Relaxed structures from a DFT study of AlCpI adsorbed on Al-terminated Al3Ti(110)

They can include metastable forms and reference structures, such as a clean host or a free molecule. Learned potentials proposed many of the starting structures, and made any amorphous part.

A slab (Al67C5H5ITi18), relaxed in rev-vdW-DF2 with the first 48 atoms held:
96
Lattice="10.842 0 0 -2.7105 12.9145 0 0 0 25" pbc="T T F"
Al 1.355 2.152 6
Al 4.066 2.152 6
Al 6.776 2.152 6
Al 9.487 2.152 6
Al -1.355 6.457 6
Al 1.355 6.457 6
Al 4.066 6.457 6
Al 6.776 6.457 6
Al -1.355 10.762 6
Al 1.355 10.762 6
Al 4.066 10.762 6
Al 6.776 10.762 6
Al 0 0 7.355
Ti 2.711 0 7.355
Al 5.421 0 7.355
Ti 8.132 0 7.355
Ti 0 4.305 7.355
Al 2.71 4.305 7.355
Ti 5.421 4.305 7.355
Al 8.132 4.305 7.355
Al 0 8.61 7.355
Ti 2.711 8.61 7.355
Al 5.421 8.61 7.355
Ti 8.131 8.61 7.355
Al 1.355 2.152 8.71
Al 4.066 2.152 8.71
Al 6.776 2.152 8.71
Al 9.487 2.152 8.71
Al -1.355 6.457 8.71
Al 1.355 6.457 8.71
Al 4.066 6.457 8.71
Al 6.776 6.457 8.71
Al -1.355 10.762 8.71
Al 1.355 10.762 8.71
Al 4.066 10.762 8.71
Al 6.776 10.762 8.71
Ti 0 0 10.066
Al 2.711 0 10.066
Ti 5.421 0 10.066
Al 8.132 0 10.066
Al 0 4.305 10.066
Ti 2.71 4.305 10.066
Al 5.421 4.305 10.066
Ti 8.132 4.305 10.066
Ti 0 8.61 10.066
Al 2.711 8.61 10.066
Ti 5.421 8.61 10.066
Al 8.131 8.61 10.066
Al 6.779 2.147 11.407
Al 1.355 2.155 11.407
Al 4.066 2.151 11.405
Al 9.488 2.152 11.409
Al -1.349 6.459 11.411
Al 1.357 6.464 11.404
Al 4.064 6.455 11.395
Al 6.781 6.458 11.383
Al -1.358 10.762 11.39
Al 1.357 10.768 11.4
Al 4.064 10.761 11.406
Al 6.769 10.762 11.412
Ti 2.698 0.002 12.767
Ti 0.005 4.307 12.784
Ti 5.439 4.297 12.759
Ti 2.707 8.621 12.847
Ti 8.129 8.609 12.782
Ti 5.421 12.909 12.779
Al -0.022 8.631 12.931
Al 2.701 12.899 12.943
Al 10.834 0.014 12.952
Al 2.72 4.314 12.963
Al 8.145 4.285 12.96
Al 5.434 8.577 12.957
Al 1.319 6.436 14.04
Al 6.821 6.437 14.022
Al -1.384 10.779 14.024
Al 1.365 2.147 14.06
Al 6.773 2.148 14.06
Al 9.486 2.147 14.065
Al 4.072 2.162 14.055
Al 4.132 6.362 14.102
Al -1.354 6.456 14.066
Al 1.304 10.8 14.096
Al 4.094 10.784 14.073
Al 6.778 10.764 14.06
Al 2.791 8.521 15.425
H 1.392 12.575 16.206
C 1.86 11.638 16.507
H 4.026 12.207 16.64
C 3.255 11.446 16.75
H 0.11 10.285 16.807
C 1.187 10.445 16.818
I 4.075 6.475 16.907
C 2.159 9.477 17.247
C 3.444 10.144 17.229
H 4.386 9.708 17.557
H 1.923 8.598 17.847

A slab (Al67C5H5ITi18), relaxed in rev-vdW-DF2 with the first 48 atoms held:
96
Lattice="10.842 0 0 -2.7105 12.9145 0 0 0 25" pbc="T T F"
Al 1.355 2.152 6
Al 4.066 2.152 6
Al 6.776 2.152 6
Al 9.487 2.152 6
Al -1.355 6.457 6
Al 1.355 6.457 6
Al 4.066 6.457 6
Al 6.776 6.457 6
Al -1.355 10.762 6
Al 1.355 10.762 6
Al 4.066 10.762 6
Al 6.776 10.762 6
Al 0 0 7.355
Ti 2.711 0 7.355
Al 5.421 0 7.355
Ti 8.132 0 7.355
Ti 0 4.305 7.355
Al 2.71 4.305 7.355
Ti 5.421 4.305 7.355
Al 8.132 4.305 7.355
Al 0 8.61 7.355
Ti 2.711 8.61 7.355
Al 5.421 8.61 7.355
Ti 8.131 8.61 7.355
Al 1.355 2.152 8.71
Al 4.066 2.152 8.71
Al 6.776 2.152 8.71
Al 9.487 2.152 8.71
Al -1.355 6.457 8.71
Al 1.355 6.457 8.71
Al 4.066 6.457 8.71
Al 6.776 6.457 8.71
Al -1.355 10.762 8.71
Al 1.355 10.762 8.71
Al 4.066 10.762 8.71
Al 6.776 10.762 8.71
Ti 0 0 10.066
Al 2.711 0 10.066
Ti 5.421 0 10.066
Al 8.132 0 10.066
Al 0 4.305 10.066
Ti 2.71 4.305 10.066
Al 5.421 4.305 10.066
Ti 8.132 4.305 10.066
Ti 0 8.61 10.066
Al 2.711 8.61 10.066
Ti 5.421 8.61 10.066
Al 8.131 8.61 10.066
Al 1.353 2.158 11.407
Al 4.066 2.154 11.406
Al 6.777 2.151 11.407
Al 9.486 2.153 11.409
Al -1.348 6.457 11.412
Al 1.357 6.459 11.406
Al 4.064 6.451 11.4
Al 6.78 6.457 11.389
Al -1.36 10.761 11.381
Al 1.357 10.764 11.395
Al 4.064 10.755 11.406
Al 6.77 10.76 11.411
Ti 2.692 0.007 12.759
Ti 0.001 4.311 12.78
Ti 5.434 4.303 12.766
Ti 2.714 8.598 12.847
Ti 8.134 8.611 12.781
Ti 5.416 12.913 12.784
Al 2.721 4.321 12.945
Al 5.442 8.589 12.932
Al 10.828 0.02 12.96
Al 8.14 4.291 12.952
Al -0.013 8.644 12.955
Al 2.701 12.905 12.965
Al 6.808 6.441 14.022
Al -1.401 10.782 14.02
Al 4.1 10.782 14.043
Al 4.06 2.144 14.056
Al 1.359 2.157 14.059
Al 6.767 2.158 14.06
Al 9.487 2.158 14.066
Al 1.328 6.436 14.07
Al 4.119 6.419 14.098
Al -1.355 6.456 14.062
Al 6.774 10.763 14.066
Al 1.288 10.857 14.101
Al 2.622 8.695 15.427
H 4.155 4.694 16.212
C 3.651 5.614 16.507
H 1.508 4.962 16.641
C 2.25 5.75 16.756
C 4.277 6.832 16.818
H 5.347 7.036 16.8
I 1.28 10.706 16.904
C 2.011 7.042 17.235
C 3.269 7.761 17.249
H 1.052 7.442 17.563
H 3.472 8.645 17.854

A slab (Al67C5H5ITi18), relaxed in rev-vdW-DF2 with the first 48 atoms held:
96
Lattice="10.842 0 0 -2.7105 12.9145 0 0 0 25" pbc="T T F"
Al 1.355 2.152 6
Al 4.066 2.152 6
Al 6.776 2.152 6
Al 9.487 2.152 6
Al -1.355 6.457 6
Al 1.355 6.457 6
Al 4.066 6.457 6
Al 6.776 6.457 6
Al -1.355 10.762 6
Al 1.355 10.762 6
Al 4.066 10.762 6
Al 6.776 10.762 6
Al 0 0 7.355
Ti 2.711 0 7.355
Al 5.421 0 7.355
Ti 8.132 0 7.355
Ti 0 4.305 7.355
Al 2.71 4.305 7.355
Ti 5.421 4.305 7.355
Al 8.132 4.305 7.355
Al 0 8.61 7.355
Ti 2.711 8.61 7.355
Al 5.421 8.61 7.355
Ti 8.131 8.61 7.355
Al 1.355 2.152 8.71
Al 4.066 2.152 8.71
Al 6.776 2.152 8.71
Al 9.487 2.152 8.71
Al -1.355 6.457 8.71
Al 1.355 6.457 8.71
Al 4.066 6.457 8.71
Al 6.776 6.457 8.71
Al -1.355 10.762 8.71
Al 1.355 10.762 8.71
Al 4.066 10.762 8.71
Al 6.776 10.762 8.71
Ti 0 0 10.066
Al 2.711 0 10.066
Ti 5.421 0 10.066
Al 8.132 0 10.066
Al 0 4.305 10.066
Ti 2.71 4.305 10.066
Al 5.421 4.305 10.066
Ti 8.132 4.305 10.066
Ti 0 8.61 10.066
Al 2.711 8.61 10.066
Ti 5.421 8.61 10.066
Al 8.131 8.61 10.066
Al 9.489 2.146 11.401
Al 1.354 2.154 11.403
Al 4.06 2.152 11.409
Al 6.774 2.152 11.394
Al -1.354 6.451 11.399
Al 1.353 6.46 11.398
Al 4.07 6.457 11.386
Al 6.782 6.456 11.409
Al -1.354 10.764 11.407
Al 1.354 10.761 11.406
Al 4.068 10.764 11.408
Al 6.779 10.766 11.403
Ti 2.71 0.002 12.78
Ti 8.121 0.001 12.767
Ti -0.004 4.293 12.85
Ti 5.418 4.307 12.78
Ti 2.729 8.613 12.76
Ti 8.138 8.612 12.783
Al 10.834 0.019 12.937
Al 8.109 4.28 12.93
Al 2.724 4.341 12.96
Al 0.011 8.6 12.961
Al 5.435 8.628 12.958
Al 2.703 12.898 12.958
Al 6.748 2.135 14.031
Al 4.11 6.479 14.026
Al 9.45 6.478 14.034
Al 1.384 2.131 14.075
Al 9.436 2.115 14.095
Al 4.07 2.151 14.056
Al 6.778 6.457 14.064
Al 1.422 6.555 14.106
Al -1.351 10.769 14.06
Al 1.359 10.755 14.062
Al 4.069 10.764 14.061
Al 6.779 10.766 14.053
Al 0.075 4.395 15.426
H 9.646 0.299 16.202
C 10.082 1.25 16.508
H 1.425 0.755 16.63
C 0.629 1.49 16.738
C 9.37 2.418 16.825
H 8.288 2.538 16.824
I 1.298 6.477 16.911
C 0.776 2.798 17.22
C -0.531 3.418 17.249
H 1.704 3.265 17.545
H -0.792 4.291 17.848

A slab (Al67C5H5ITi18), relaxed in rev-vdW-DF2 with the first 48 atoms held:
96
Lattice="10.842 0 0 -2.7105 12.9145 0 0 0 25" pbc="T T F"
Al 1.355 2.152 6
Al 4.066 2.152 6
Al 6.776 2.152 6
Al 9.487 2.152 6
Al -1.355 6.457 6
Al 1.355 6.457 6
Al 4.066 6.457 6
Al 6.776 6.457 6
Al -1.355 10.762 6
Al 1.355 10.762 6
Al 4.066 10.762 6
Al 6.776 10.762 6
Al 0 0 7.355
Ti 2.711 0 7.355
Al 5.421 0 7.355
Ti 8.132 0 7.355
Ti 0 4.305 7.355
Al 2.71 4.305 7.355
Ti 5.421 4.305 7.355
Al 8.132 4.305 7.355
Al 0 8.61 7.355
Ti 2.711 8.61 7.355
Al 5.421 8.61 7.355
Ti 8.131 8.61 7.355
Al 1.355 2.152 8.71
Al 4.066 2.152 8.71
Al 6.776 2.152 8.71
Al 9.487 2.152 8.71
Al -1.355 6.457 8.71
Al 1.355 6.457 8.71
Al 4.066 6.457 8.71
Al 6.776 6.457 8.71
Al -1.355 10.762 8.71
Al 1.355 10.762 8.71
Al 4.066 10.762 8.71
Al 6.776 10.762 8.71
Ti 0 0 10.066
Al 2.711 0 10.066
Ti 5.421 0 10.066
Al 8.132 0 10.066
Al 0 4.305 10.066
Ti 2.71 4.305 10.066
Al 5.421 4.305 10.066
Ti 8.132 4.305 10.066
Ti 0 8.61 10.066
Al 2.711 8.61 10.066
Ti 5.421 8.61 10.066
Al 8.131 8.61 10.066
Al 4.063 10.765 11.35
Al 6.776 2.147 11.429
Al 1.347 2.153 11.41
Al 4.061 2.159 11.399
Al 9.483 2.157 11.393
Al -1.354 6.459 11.414
Al 1.358 6.454 11.413
Al 4.067 6.457 11.408
Al 6.782 6.455 11.411
Al -1.363 10.766 11.372
Al 1.353 10.766 11.414
Al 6.766 10.76 11.434
Ti 2.693 0.006 12.755
Ti 0 4.306 12.787
Ti 5.418 4.305 12.791
Ti 2.711 8.612 12.77
Ti 8.142 8.619 12.781
Ti 5.386 12.893 12.834
Al 2.667 12.91 12.859
Al 2.709 4.307 12.972
Al 8.134 4.306 12.976
Al 0.011 8.595 12.993
Al 5.447 8.602 12.97
Al 8.116 12.903 12.95
Al 4.027 10.654 13.938
Al 9.511 2.162 14.034
Al -1.326 10.759 13.984
Al 1.357 2.143 14.058
Al 4.047 2.131 14.057
Al 6.731 2.217 14.087
Al 1.36 6.461 14.071
Al 4.064 6.46 14.063
Al 6.784 6.463 14.07
Al 9.481 6.458 14.068
Al 1.35 10.818 14.154
Al 6.803 10.791 14.195
Al 4.71 12.826 15.434
H -1.893 12.278 16.503
H 7.592 9.921 16.636
C 7.158 10.918 16.713
I 2.247 11.991 16.694
C 7.891 12.159 16.74
C 9.739 0.262 17.102
C 5.838 11.186 17.117
H 9.995 1.314 17.215
H 5.054 10.451 17.288
C 5.709 12.612 17.306
H 7.661 0.143 17.955

A slab (Al67C5H5ITi18), relaxed in rev-vdW-DF2 with the first 48 atoms held:
96
Lattice="10.842 0 0 -2.7105 12.9145 0 0 0 25" pbc="T T F"
Al 1.355 2.152 6
Al 4.066 2.152 6
Al 6.776 2.152 6
Al 9.487 2.152 6
Al -1.355 6.457 6
Al 1.355 6.457 6
Al 4.066 6.457 6
Al 6.776 6.457 6
Al -1.355 10.762 6
Al 1.355 10.762 6
Al 4.066 10.762 6
Al 6.776 10.762 6
Al 0 0 7.355
Ti 2.711 0 7.355
Al 5.421 0 7.355
Ti 8.132 0 7.355
Ti 0 4.305 7.355
Al 2.71 4.305 7.355
Ti 5.421 4.305 7.355
Al 8.132 4.305 7.355
Al 0 8.61 7.355
Ti 2.711 8.61 7.355
Al 5.421 8.61 7.355
Ti 8.131 8.61 7.355
Al 1.355 2.152 8.71
Al 4.066 2.152 8.71
Al 6.776 2.152 8.71
Al 9.487 2.152 8.71
Al -1.355 6.457 8.71
Al 1.355 6.457 8.71
Al 4.066 6.457 8.71
Al 6.776 6.457 8.71
Al -1.355 10.762 8.71
Al 1.355 10.762 8.71
Al 4.066 10.762 8.71
Al 6.776 10.762 8.71
Ti 0 0 10.066
Al 2.711 0 10.066
Ti 5.421 0 10.066
Al 8.132 0 10.066
Al 0 4.305 10.066
Ti 2.71 4.305 10.066
Al 5.421 4.305 10.066
Ti 8.132 4.305 10.066
Ti 0 8.61 10.066
Al 2.711 8.61 10.066
Ti 5.421 8.61 10.066
Al 8.131 8.61 10.066
Al 1.362 2.154 11.411
Al 4.067 2.159 11.403
Al 6.775 2.15 11.396
Al 9.491 2.153 11.384
Al 1.353 6.458 11.391
Al 4.068 6.463 11.4
Al 6.775 6.456 11.406
Al 9.48 6.457 11.411
Al -1.354 10.762 11.409
Al 1.356 10.764 11.407
Al 4.066 10.76 11.405
Al 6.779 10.757 11.407
Ti 2.716 0.002 12.783
Ti -0.002 4.304 12.782
Ti 5.418 4.316 12.848
Ti 2.699 8.612 12.767
Ti 8.133 8.604 12.779
Ti 5.439 12.907 12.759
Al 2.688 4.326 12.931
Al 5.412 8.594 12.943
Al 5.431 0.01 12.961
Al 8.145 4.273 12.959
Al -0.007 8.623 12.952
Al -2.696 12.895 12.96
Al 4.029 2.13 14.039
Al 9.531 2.132 14.023
Al 1.328 6.474 14.026
Al 6.843 2.057 14.103
Al 1.357 2.151 14.066
Al -1.352 6.459 14.059
Al 4.016 6.495 14.094
Al 6.805 6.479 14.074
Al -1.355 10.756 14.065
Al 1.365 10.757 14.06
Al 4.072 10.772 14.055
Al 6.773 10.757 14.06
Al 5.495 4.215 15.425
H 4.172 8.293 16.206
C 4.62 7.348 16.51
H 6.798 7.872 16.64
C 6.011 7.126 16.747
H 2.843 6.033 16.814
C 3.924 6.169 16.82
I 6.749 2.147 16.907
C 4.876 5.18 17.247
C 6.174 5.82 17.227
H 7.108 5.364 17.553
H 4.624 4.304 17.846
